Relaxed structures: Pm-3m NdZn(110) on Ia-3 La2O3(110)

9 cells of NdZn(110) on 2 of La2O3(110), with [2-21] along [001]; the film is strained by +3.5% and +3.5% in the plane and −3.3% along its normal. The learned potential PET-MAD placed the film on the substrate, for up to three pairs of terminations. DFT then relaxed up to 6 Å on each side of the interface, with the rest of the substrate held and the rest of the film rigid, and the same atoms of each slab alone.

The interface (80 La, 45 Nd, 120 O and 45 Zn atoms), relaxed in r2SCAN+rVV10:
290
Lattice="6.5441 9.2548 0 -13.0883 9.2548 0 0 0 44.8" pbc="T T F"
La 1.867 5.608 6.886
O -7.515 10.188 6.937
O 2.301 10.188 6.937
La -1.405 14.863 6.886
O -3.95 8.563 6.983
O 5.866 8.563 6.983
O -5.606 5.542 7.069
La -1.835 7.83 7.094
La -8.379 12.456 7.126
La 1.437 12.456 7.126
O -8.879 14.797 7.069
La -5.107 17.085 7.094
O -0.43 5.976 7.177
O -3.702 15.231 7.177
O 2.182 3.456 7.29
La -5.23 10.528 7.289
La 4.586 10.528 7.289
O -1.09 12.711 7.29
O -2.876 3.511 7.384
O -6.148 12.766 7.384
O -10.645 9.176 8.602
O -0.828 9.176 8.602
La -5.065 7.072 8.684
La 4.751 7.072 8.684
O -7.581 6.875 8.767
O 2.235 6.875 8.767
O -0.577 2.401 8.912
La -1.573 4.601 8.907
O -3.849 11.656 8.912
La -4.845 13.856 8.907
O -2.661 6.83 9.008
La -8.212 9.248 8.958
La 1.604 9.248 8.958
O -5.933 16.084 9.008
La -11.321 11.447 9.22
La -1.505 11.446 9.22
O -8.82 11.604 9.239
O 0.996 11.604 9.239
O -5.814 9.372 9.254
O 4.002 9.372 9.254
O -2.71 3.474 10.83
O -5.479 5.976 10.82
La -1.453 7.955 10.798
O -5.982 12.729 10.83
O -8.751 15.23 10.82
La -4.725 17.21 10.798
O -0.543 5.659 10.941
O -3.815 14.914 10.941
La -1.475 1.429 10.996
La -7.994 6.041 10.997
La 1.822 6.041 10.997
La -4.747 10.683 10.996
O 2.224 3.686 11.069
O -8.95 8.359 11.132
O 0.866 8.359 11.132
O -12.203 10.138 11.147
O -2.386 10.138 11.147
O -1.048 12.94 11.069
La -5.077 3.617 11.205
La -8.349 12.872 11.205
La -1.823 4.759 12.749
O -5.649 9.246 12.677
O 4.167 9.246 12.677
La -5.095 14.014 12.749
O -2.488 7.166 12.766
O -5.76 16.421 12.766
O -9.032 11.274 12.887
O 0.784 11.274 12.887
La 1.636 2.314 12.977
La -4.908 6.941 12.977
La 4.908 6.941 12.977
La -1.636 11.569 12.977
O -0.784 2.609 13.067
O -4.056 11.863 13.067
O -7.328 6.716 13.188
O 2.488 6.716 13.188
La -7.994 9.123 13.206
La 1.822 9.123 13.206
O -4.167 4.636 13.277
O -7.439 13.891 13.277
La -1.45 1.025 14.752
O 2.377 3.726 14.823
O -0.895 5.52 14.838
La -4.722 10.28 14.752
O -0.895 12.981 14.823
O -4.167 14.775 14.838
O -12.047 10.208 14.913
O -2.231 10.208 14.913
La -1.822 7.834 14.981
O -9.265 8.241 15.049
O 0.551 8.241 15.049
La -8.367 12.462 14.981
La 1.45 12.462 14.981
La -5.095 17.089 14.981
O -4.313 7.937 15.124
O 5.503 7.937 15.124
O -7.095 10.424 15.138
O 2.721 10.424 15.138
La -8.367 5.916 15.209
La 1.45 5.916 15.209
O -4.056 4.558 16.684
O -7.328 13.812 16.684
O -1.041 2.271 16.774
La 1.45 2.446 16.756
O -4.313 11.525 16.774
La -1.822 11.7 16.756
O -7.095 7.071 16.895
O 2.721 7.071 16.895
La -1.636 4.627 16.985
La -8.18 9.255 16.985
La 1.636 9.255 16.985
La -4.908 13.882 16.985
O -9.265 11.438 17.074
O 0.551 11.438 17.074
La -4.722 6.809 17.213
O -2.231 6.984 17.195
La -7.994 16.064 17.213
O -5.503 16.239 17.195
O 0.784 4.697 17.285
O -2.488 13.952 17.285
La -4.722 3.339 18.76
O -9.265 8.085 18.831
O 0.551 8.085 18.831
O -12.047 10.572 18.846
O -2.231 10.572 18.846
La -7.994 12.594 18.76
O -7.095 10.269 18.92
O 2.721 10.269 18.92
La -1.45 1.42 18.988
La -7.994 6.048 18.988
La 1.822 6.048 18.988
La -4.722 10.675 18.988
O -2.377 3.735 19.131
O -5.649 5.528 19.146
O -4.314 8.302 19.056
O 5.503 8.302 19.056
O -5.649 12.99 19.131
O -8.921 14.783 19.146
La -11.639 8.23 19.217
La -1.822 8.23 19.217
O 0.907 4.62 20.731
O -2.356 13.891 20.694
La -8.378 9.397 20.769
La 1.455 9.394 20.777
O -9.043 11.826 20.808
O 0.821 11.815 20.821
O -2.477 6.616 20.89
La -1.609 11.585 20.949
O -5.747 15.921 20.91
La -4.915 6.906 20.976
La -11.447 11.569 21
La -8.18 16.188 20.99
O 2.47 7.239 21.128
O -7.323 7.254 21.098
O -0.774 2.083 21.206
La -1.442 4.463 21.228
O -4.027 11.366 21.163
La -4.711 13.772 21.177
O -10.699 9.282 21.304
O -0.898 9.264 21.323
La 1.81 5.63 22.84
La -7.987 5.657 22.798
O -4.181 8.313 22.833
O 5.689 8.319 22.84
O -5.518 5.584 22.91
O -7.571 10.163 22.901
O 2.4 10.157 22.865
O -8.814 14.834 22.897
La -1.835 7.751 22.981
O -6.014 12.878 22.994
La -5.056 17.126 23.032
O -2.676 3.577 23.12
La -5.177 10.526 23.105
La -8.407 12.482 23.067
La 1.458 12.475 23.087
O -1.052 12.55 23.112
O -3.833 15.023 23.144
O -0.563 5.717 23.198
La 4.751 10.509 23.25
O 2.148 3.249 23.251
La 4.798 7.031 24.739
La -5.088 7.143 24.73
O -7.615 6.928 24.824
O -0.818 8.986 24.762
O -3.947 11.585 24.837
La 1.646 9.122 24.895
O -10.788 9.223 24.946
La -1.585 11.258 24.945
La -4.935 13.886 24.873
La -1.659 4.545 25.025
O -2.734 6.683 25.041
O 2.317 6.761 24.98
O -5.907 16.05 24.981
La -8.184 9.317 25.084
O -5.787 9.4 25.083
O 0.83 11.414 25.143
O -0.672 2.266 25.159
O 4.061 9.249 25.168
La -11.332 11.435 25.32
O -8.858 11.633 25.284
Nd -1.452 7.809 26.691
Nd -4.769 10.54 26.818
Nd -8.105 6.163 26.923
Nd -5.048 17.169 26.883
Nd 4.784 10.358 27.012
Nd 2.131 5.942 27.156
Nd -8.054 12.523 27.228
Nd 1.015 11.95 27.344
Zn -7.819 15.515 27.79
Zn -2.942 3.963 27.902
Zn -2.21 12.636 27.942
Zn -4.279 14.184 27.906
Nd -4.395 6.594 28.003
Zn 1.839 8.928 27.958
Zn -0.631 5.147 28.129
Zn -6.666 8.547 28.083
Zn -9.047 9.351 28.107
Zn -1.628 10.303 28.115
Zn -0.017 0.014 29.555
Nd -10.927 11.567 29.701
Zn -4.518 12.387 29.736
Zn 2.534 10.553 29.865
Zn -2.31 6.08 29.965
Nd 3.735 7.563 30.034
Zn -8.64 13.799 29.967
Zn -10.189 8.366 30.064
Nd -0.066 8.381 30.077
Nd -3.627 9.244 30.116
Nd -1.397 2.95 30.197
Zn 1.023 5.256 30.152
Zn -6.227 7.368 30.229
Nd -7.225 10.663 30.183
Zn -1.128 11.65 30.166
Nd -2.207 14.774 30.189
Nd -5.905 15.402 30.155
Nd -5.163 4.332 30.308
Zn 0.309 2.745 32.621
Zn -3.326 3.773 32.621
Nd 2.854 4.801 32.621
Nd -0.781 5.83 32.621
Nd -4.417 6.858 32.621
Nd -8.053 7.886 32.621
Zn 1.763 7.886 32.621
Nd -11.688 8.915 32.621
Zn -1.872 8.915 32.621
Zn -5.508 9.943 32.621
Nd 4.308 9.943 32.621
Zn -9.143 10.971 32.621
Nd 0.673 10.971 32.621
Nd -2.963 11.999 32.621
Nd -6.598 13.028 32.621
Zn -0.418 14.056 32.621
Zn -4.054 15.084 32.621
Zn -7.689 16.113 32.621
Nd -1.512 3.261 35.159
Nd -5.148 4.29 35.159
Nd 3.578 7.375 35.159
Nd -0.058 8.403 35.159
Nd -3.694 9.431 35.159
Nd -7.329 10.46 35.159
Nd -10.965 11.488 35.159
Nd -2.239 14.573 35.159
Nd -5.875 15.601 35.159
Zn 1.038 5.325 35.326
Zn -2.597 6.354 35.326
Zn -6.233 7.382 35.326
Zn -9.869 8.41 35.326
Zn 6.128 9.439 35.326
Zn 2.493 10.467 35.326
Zn -1.143 11.495 35.326
Zn -4.779 12.524 35.326
Zn -8.414 13.552 35.326
Zn 0.313 2.749 37.695
Zn -3.322 3.777 37.695
Zn 1.768 7.89 37.695
Zn -1.868 8.918 37.695
Zn -5.504 9.947 37.695
Zn -9.139 10.975 37.695
Zn -0.414 14.06 37.695
Zn -4.049 15.088 37.695
Zn -7.685 16.117 37.695
Nd 2.859 4.802 37.811
Nd -0.776 5.83 37.811
Nd -4.412 6.859 37.811
Nd -8.048 7.887 37.811
Nd -11.683 8.915 37.811
Nd 4.313 9.944 37.811
Nd 0.678 10.972 37.811
Nd -2.958 12 37.811
Nd -6.593 13.028 37.811

The strained slab of Pm-3m NdZn(110) alone (45 Nd and 45 Zn atoms), relaxed in r2SCAN+rVV10:
90
Lattice="6.5441 9.2548 0 -13.0883 9.2548 0 0 0 24" pbc="T T F"
Nd 2.553 4.838 7.035
Nd -1.084 5.867 7.037
Nd -4.718 6.894 7.037
Nd -8.354 7.922 7.035
Nd -11.99 8.951 7.034
Nd 4.007 9.979 7.034
Nd 0.371 11.008 7.034
Nd -3.266 12.036 7.035
Nd -6.901 13.065 7.036
Zn 0.009 2.78 7.074
Zn -3.628 3.809 7.074
Zn 1.463 7.923 7.074
Zn -2.173 8.951 7.074
Zn -5.81 9.98 7.074
Zn -9.445 11.007 7.074
Zn -0.72 14.092 7.074
Zn -4.355 15.121 7.074
Zn -7.99 16.149 7.074
Zn 0.735 5.353 9.428
Zn -2.9 6.382 9.433
Zn -6.537 7.41 9.429
Zn -10.172 8.438 9.428
Zn 5.825 9.467 9.427
Zn 2.19 10.495 9.427
Zn -1.446 11.523 9.427
Zn -5.082 12.551 9.43
Zn -8.717 13.58 9.43
Nd -1.809 3.296 9.497
Nd -5.445 4.324 9.498
Nd 3.281 7.409 9.498
Nd -0.355 8.437 9.498
Nd -3.991 9.465 9.497
Nd -7.626 10.494 9.498
Nd -11.261 11.522 9.498
Nd -2.537 14.607 9.498
Nd -6.172 15.636 9.498
Zn 0.007 2.78 11.992
Zn -3.628 3.808 11.992
Nd 2.552 4.837 11.992
Nd -1.083 5.865 11.992
Nd -4.719 6.893 11.992
Nd -8.355 7.922 11.992
Zn 1.461 7.922 11.992
Nd -11.99 8.95 11.992
Zn -2.174 8.95 11.992
Zn -5.81 9.978 11.992
Nd 4.006 9.978 11.992
Zn -9.445 11.007 11.992
Nd 0.371 11.007 11.992
Nd -3.265 12.035 11.992
Nd -6.9 13.063 11.992
Zn -0.72 14.092 11.992
Zn -4.356 15.12 11.992
Zn -7.991 16.148 11.992
Nd -1.814 3.297 14.53
Nd -5.45 4.325 14.53
Nd 3.276 7.41 14.53
Nd -0.36 8.438 14.53
Nd -3.996 9.467 14.53
Nd -7.631 10.495 14.53
Nd -11.267 11.523 14.53
Nd -2.541 14.608 14.53
Nd -6.177 15.637 14.53
Zn 0.736 5.361 14.697
Zn -2.899 6.389 14.697
Zn -6.535 7.418 14.697
Zn -10.171 8.446 14.697
Zn 5.826 9.474 14.697
Zn 2.191 10.503 14.697
Zn -1.445 11.531 14.697
Zn -5.081 12.559 14.697
Zn -8.716 13.587 14.697
Zn 0.011 2.784 17.066
Zn -3.624 3.813 17.066
Zn 1.466 7.926 17.066
Zn -2.17 8.954 17.066
Zn -5.805 9.982 17.066
Zn -9.441 11.011 17.066
Zn -0.716 14.096 17.066
Zn -4.351 15.124 17.066
Zn -7.987 16.152 17.066
Nd 2.557 4.838 17.182
Nd -1.078 5.866 17.182
Nd -4.714 6.894 17.182
Nd -8.35 7.923 17.182
Nd -11.985 8.951 17.182
Nd 4.012 9.979 17.182
Nd 0.376 11.007 17.182
Nd -3.26 12.036 17.182
Nd -6.895 13.064 17.182

The interface (80 La, 45 Nd, 120 O and 45 Zn atoms), relaxed in r2SCAN+rVV10:
290
Lattice="6.5441 9.2548 0 -13.0883 9.2548 0 0 0 44.8" pbc="T T F"
O 0.89 4.561 6.868
La -8.377 9.527 6.925
La 1.439 9.527 6.925
O -8.988 11.761 6.936
O 0.828 11.761 6.936
O -2.382 13.815 6.868
O -2.701 6.402 7.068
La -4.869 6.988 7.129
O -7.165 7.501 7.148
O 2.652 7.501 7.148
O -5.974 15.656 7.068
La -8.14 16.243 7.129
La 1.665 2.4 7.156
La -1.607 11.655 7.156
La -1.365 4.477 7.315
La -4.638 13.732 7.315
O -0.659 2.122 7.405
O -3.931 11.377 7.405
O -10.521 9.3 7.479
O -0.705 9.3 7.479
La -8 5.77 8.645
La 1.816 5.771 8.645
O -4.188 8.332 8.811
O 5.628 8.331 8.811
O -5.491 5.663 8.852
La -1.796 7.83 8.935
O -7.461 10.192 8.898
O 2.355 10.192 8.898
O -8.764 14.918 8.852
La -5.069 17.084 8.935
La -8.335 12.527 9.031
La 1.481 12.527 9.031
O -2.686 3.611 9.127
O -0.551 5.779 9.128
O -5.958 12.866 9.127
O -3.823 15.034 9.128
La -1.785 1.32 9.242
O 2.262 3.368 9.176
La -5.057 10.575 9.242
O -1.01 12.623 9.176
O -10.604 9.168 10.726
O -0.788 9.168 10.726
O -7.58 6.903 10.791
O 2.236 6.903 10.791
La -5.093 7.082 10.823
La 4.723 7.082 10.823
O -0.532 2.456 10.949
O -3.804 11.711 10.949
La -1.616 4.638 11.029
La -8.191 9.261 11.029
La 1.626 9.261 11.029
La -4.888 13.893 11.029
O -2.722 6.813 11.079
O -5.994 16.067 11.079
La -11.262 11.44 11.239
La -1.446 11.44 11.239
O -8.776 11.613 11.239
O 1.04 11.613 11.239
O -5.745 9.308 11.322
O 4.071 9.308 11.322
La -11.266 7.966 12.78
La -1.45 7.966 12.78
O -2.721 3.458 12.851
O -0.551 5.642 12.941
O -5.503 5.945 12.866
O -5.993 12.713 12.851
O -3.823 14.896 12.941
O -8.775 15.2 12.866
La -1.45 1.42 13.009
La -7.994 6.048 13.009
La 1.822 6.048 13.009
La -4.722 10.675 13.009
O 2.231 3.675 13.077
O -1.041 12.929 13.077
La -5.095 3.602 13.237
O -8.921 8.362 13.152
O 0.895 8.362 13.152
O -12.193 10.156 13.166
O -2.377 10.156 13.166
La -8.367 12.857 13.237
O -5.649 9.246 14.712
O 4.167 9.246 14.712
La -1.823 4.759 14.784
O -2.488 7.166 14.802
La -5.095 14.014 14.784
O -5.76 16.421 14.802
O -9.032 11.274 14.923
O 0.784 11.274 14.923
La 1.636 2.314 15.012
La -4.908 6.941 15.012
La 4.908 6.941 15.012
La -1.636 11.569 15.012
O -0.784 2.609 15.102
O -4.056 11.863 15.102
O -7.328 6.716 15.223
O 2.488 6.716 15.223
La -7.994 9.123 15.241
La 1.822 9.123 15.241
O -4.167 4.636 15.313
O -7.439 13.891 15.313
La -1.45 1.025 16.788
La -4.722 10.28 16.788
O 2.377 3.726 16.859
O -0.895 5.52 16.873
O -12.047 10.208 16.948
O -2.231 10.208 16.948
O -0.895 12.981 16.859
O -4.167 14.775 16.873
La -1.822 7.834 17.016
La -8.367 12.462 17.016
La 1.45 12.462 17.016
La -5.095 17.089 17.016
O -9.265 8.241 17.084
O 0.551 8.241 17.084
La -8.367 5.916 17.245
La 1.45 5.916 17.245
O -4.313 7.937 17.159
O 5.503 7.937 17.159
O -7.095 10.424 17.174
O 2.721 10.424 17.174
O -4.056 4.558 18.72
O -7.328 13.812 18.72
O -1.041 2.271 18.809
La 1.45 2.446 18.792
O -4.313 11.525 18.809
La -1.822 11.7 18.792
O -7.095 7.071 18.93
O 2.721 7.071 18.93
La -1.636 4.627 19.02
La -8.18 9.255 19.02
La 1.636 9.255 19.02
La -4.908 13.882 19.02
O -9.265 11.438 19.11
O 0.551 11.438 19.11
La -4.722 6.809 19.248
O -2.231 6.984 19.231
La -7.994 16.064 19.248
O -5.503 16.239 19.231
O 0.784 4.697 19.32
O -2.488 13.952 19.32
La -8.002 12.592 20.819
La 1.811 12.581 20.793
O -9.264 8.114 20.873
O 0.566 8.088 20.902
O -12.017 10.6 20.909
O -2.22 10.611 20.921
La -1.441 1.403 21.017
La -8.009 6.061 21.005
O -4.291 8.342 21.021
O -7.104 10.285 20.986
O 2.719 10.26 20.964
La -4.72 10.694 21.02
O -2.376 3.719 21.14
La 1.828 6.043 21.058
O 5.495 8.29 21.107
O -5.667 5.53 21.154
La -11.639 8.253 21.221
La -1.806 8.271 21.219
O -5.665 12.994 21.154
O -8.941 14.779 21.192
O -2.391 13.87 22.747
O 0.996 4.622 22.834
La 1.463 9.374 22.843
O 0.763 11.756 22.798
O -2.463 6.711 22.913
La -4.911 7 22.944
La -8.338 9.429 22.863
O -5.788 15.932 22.927
O -8.941 11.843 22.957
La 4.864 6.903 23.073
O -7.343 7.293 23.057
La -11.392 11.595 23.126
La -1.656 11.556 23.141
O -0.714 2.069 23.224
La -1.391 4.527 23.166
O 2.467 7.211 23.192
O -10.69 9.253 23.315
O -4.104 11.307 23.271
La -4.761 13.737 23.262
O -0.892 9.249 23.376
O -5.565 5.649 24.742
La -8.042 5.711 24.705
O -2.617 3.54 24.902
O -4.203 8.277 24.858
La 1.552 12.63 24.891
La -5.081 17.14 24.896
La 1.78 5.67 24.975
La -1.815 7.869 24.971
O 5.619 8.204 24.969
O 2.267 10.202 25.035
La 4.668 10.427 25.012
O -0.674 5.758 25.095
O -0.908 12.694 25.137
O -8.805 14.88 25.128
O -3.914 15.098 25.072
O -7.56 10.094 25.151
La -5.155 10.485 25.22
La -8.292 12.562 25.206
O -5.879 12.865 25.158
O 2.287 3.33 25.326
Nd -5.051 6.926 26.625
Nd -1.717 4.535 26.82
Nd -8.071 16.222 26.917
Nd -4.637 14.015 27.012
Nd 1.59 9.544 27.106
Nd -8.318 9.319 27.221
Nd 1.51 2.356 27.26
Nd -1.127 12.405 27.379
Zn -3.543 10.83 27.725
Zn -0.132 7.043 27.812
Zn -8.111 6.176 27.869
Zn -11.422 8.691 27.855
Zn -1.263 1.067 27.977
Zn -4.801 4.3 28.035
Zn -6.509 11.703 28.047
Zn 2.304 6.734 28.226
Zn -3.301 2.424 28.57
Zn -5.524 9.298 28.574
Nd -2.721 8.18 28.868
Zn -6.221 14.548 29.733
Nd -8.539 12.534 29.913
Nd 1.104 4.586 30.038
Zn -10.703 10.301 29.986
Zn -2.132 13.78 29.98
Zn -1.189 2.361 30.124
Zn 3.984 6.26 30.056
Nd -6.087 6.42 30.087
Nd -9.863 7.313 30.082
Nd -2.502 5.128 30.187
Zn 0.071 7.6 30.221
Nd 2.762 9.22 30.208
Zn 1.431 12.34 30.218
Nd -6.773 17.638 30.181
Zn -7.297 9.664 30.268
Nd -0.967 10.563 30.272
Nd -4.577 11.808 30.266
Nd 0.461 1.76 32.646
Nd -3.175 2.788 32.646
Zn -0.63 4.845 32.646
Zn -4.266 5.873 32.646
Zn -7.901 6.902 32.646
Nd 1.915 6.902 32.646
Nd -1.721 7.93 32.646
Nd -5.356 8.958 32.646
Zn 4.46 8.958 32.646
Nd -8.992 9.986 32.646
Zn 0.824 9.986 32.646
Zn -2.811 11.015 32.646
Zn -6.447 12.043 32.646
Zn -10.083 13.071 32.646
Nd -0.266 13.071 32.646
Nd -3.902 14.1 32.646
Nd -7.538 15.128 32.646
Zn -4.993 17.185 32.646
Nd 1.184 4.333 35.185
Nd -2.452 5.362 35.185
Nd -6.087 6.39 35.185
Nd -9.723 7.418 35.185
Nd 2.638 9.475 35.185
Nd -0.997 10.503 35.185
Nd -4.633 11.531 35.185
Nd -8.269 12.56 35.185
Nd -6.814 17.701 35.185
Zn -1.355 2.284 35.351
Zn 3.735 6.397 35.351
Zn 0.099 7.426 35.351
Zn -3.537 8.454 35.351
Zn -7.172 9.482 35.351
Zn -10.808 10.511 35.351
Zn 1.553 12.567 35.351
Zn -2.082 13.595 35.351
Zn -5.718 14.624 35.351
Zn -0.626 4.849 37.72
Zn -4.261 5.877 37.72
Zn -7.897 6.905 37.72
Zn 4.464 8.962 37.72
Zn 0.828 9.99 37.72
Zn -2.807 11.019 37.72
Zn -6.443 12.047 37.72
Zn -10.078 13.075 37.72
Zn -4.989 17.189 37.72
Nd 0.466 1.761 37.836
Nd -3.17 2.789 37.836
Nd 1.92 6.902 37.836
Nd -1.716 7.93 37.836
Nd -5.351 8.959 37.836
Nd -8.987 9.987 37.836
Nd -0.261 13.072 37.836
Nd -3.897 14.1 37.836
Nd -7.533 15.129 37.836
